Relaxed structures: Ge/Si0.125Ge0.875 on Si0.75Ge0.25(110)

Each layer is strained to the substrate's lattice, and an alloy is one quasirandom cell.

A superlattice of the two layers (Ge120Si8), relaxed in r2SCAN:
128
Lattice="7.7584 0 0 0 10.972 0 0 0 32.315" pbc="T T T"
Ge 0.003 0.016 1.006
Ge 3.876 0.019 1.021
Ge 1.941 4.096 1.012
Ge 5.818 4.099 1.014
Ge 0.003 5.505 1.023
Ge 3.876 5.51 1.015
Ge 1.941 9.579 1.011
Ge 5.817 9.581 1.013
Ge 3.881 1.353 3.048
Ge 7.757 1.353 3.038
Ge 1.94 2.759 3.04
Ge 5.818 2.765 3.044
Ge 3.881 6.84 3.046
Ge 7.757 6.841 3.049
Ge 1.939 8.246 3.042
Ge 5.819 8.252 3.046
Ge 0 0.021 5.072
Ge 3.879 0.019 5.075
Ge 1.939 4.096 5.07
Ge 5.819 4.096 5.075
Ge 0 5.505 5.075
Ge 3.879 5.505 5.074
Ge 1.939 9.584 5.07
Ge 5.819 9.584 5.075
Ge 0.001 1.353 7.105
Ge 3.879 1.354 7.102
Ge 1.94 2.762 7.1
Ge 5.819 2.761 7.102
Ge 0 6.841 7.102
Ge 3.879 6.841 7.103
Ge 1.939 8.25 7.1
Ge 5.819 8.249 7.102
Ge 0 0.021 9.139
Ge 3.879 0.02 9.13
Ge 1.939 4.097 9.13
Ge 5.819 4.097 9.13
Ge 0 5.505 9.128
Ge 3.879 5.505 9.131
Ge 1.94 9.584 9.131
Ge 5.819 9.584 9.131
Ge 0 1.357 11.173
Ge 3.879 1.355 11.156
Ge 1.941 2.765 11.162
Ge 5.818 2.764 11.16
Ge 0 6.84 11.155
Ge 3.879 6.838 11.162
Ge 1.94 8.248 11.16
Ge 5.819 8.247 11.158
Ge 0 0.019 13.206
Ge 3.88 0.02 13.182
Ge 1.939 4.098 13.194
Ge 5.82 4.098 13.189
Ge 0 5.507 13.182
Ge 3.88 5.511 13.198
Ge 1.94 9.583 13.189
Ge 5.819 9.583 13.184
Ge 3.881 1.357 15.206
Ge 1.934 2.753 15.217
Ge 5.825 2.759 15.214
Ge 7.757 6.844 15.205
Ge 3.881 6.855 15.226
Ge 1.933 8.257 15.224
Ge 5.826 8.264 15.22
Ge 7.757 1.333 15.257
Ge 3.876 0.02 17.229
Ge 1.936 4.091 17.24
Ge 5.823 4.094 17.239
Ge 0.003 5.505 17.226
Ge 3.876 5.497 17.237
Ge 1.908 9.615 17.243
Ge 5.852 9.619 17.242
Si 0.004 0.042 17.27
Si 0.012 1.339 19.231
Ge 3.869 1.358 19.249
Ge 5.851 2.718 19.243
Ge 0.01 6.842 19.248
Ge 3.868 6.847 19.248
Ge 5.822 8.239 19.242
Ge 1.908 2.755 19.273
Ge 1.936 8.274 19.273
Ge 0.026 0.016 21.228
Ge 5.827 4.086 21.248
Ge 3.853 5.469 21.25
Ge 5.825 9.59 21.249
Si 1.931 4.091 21.253
Ge 0.026 5.477 21.252
Si 1.932 9.595 21.254
Ge 3.853 10.961 21.252
Ge 1.934 2.773 23.241
Ge 1.931 8.276 23.242
Ge 0.009 1.334 23.283
Ge 3.87 1.356 23.256
Ge 5.824 2.744 23.264
Ge 0.008 6.841 23.257
Ge 3.871 6.849 23.258
Ge 5.827 8.249 23.266
Si 0.007 0.037 25.294
Ge 3.873 0.019 25.277
Ge 1.937 4.091 25.279
Ge 5.821 4.095 25.28
Ge 0.006 5.505 25.278
Ge 3.874 5.502 25.278
Ge 1.909 9.61 25.28
Ge 5.85 9.616 25.281
Si 0.01 1.335 27.254
Ge 3.87 1.355 27.298
Ge 1.907 2.748 27.308
Ge 5.851 2.718 27.284
Ge 0.008 6.842 27.299
Ge 3.871 6.849 27.29
Ge 5.822 8.243 27.288
Ge 1.936 8.271 27.312
Ge 0.026 0.017 29.252
Si 1.932 4.088 29.287
Ge 5.825 4.084 29.291
Ge 0.026 5.475 29.303
Ge 3.853 5.463 29.284
Si 1.932 9.594 29.293
Ge 5.826 9.59 29.298
Ge 3.853 10.96 29.303
Ge 0.01 1.353 31.289
Ge 3.869 1.353 31.31
Ge 5.819 2.747 31.311
Ge 1.939 2.782 31.282
Ge 0.01 6.837 31.311
Ge 3.868 6.835 31.293
Ge 5.82 8.233 31.306
Ge 1.937 8.268 31.276
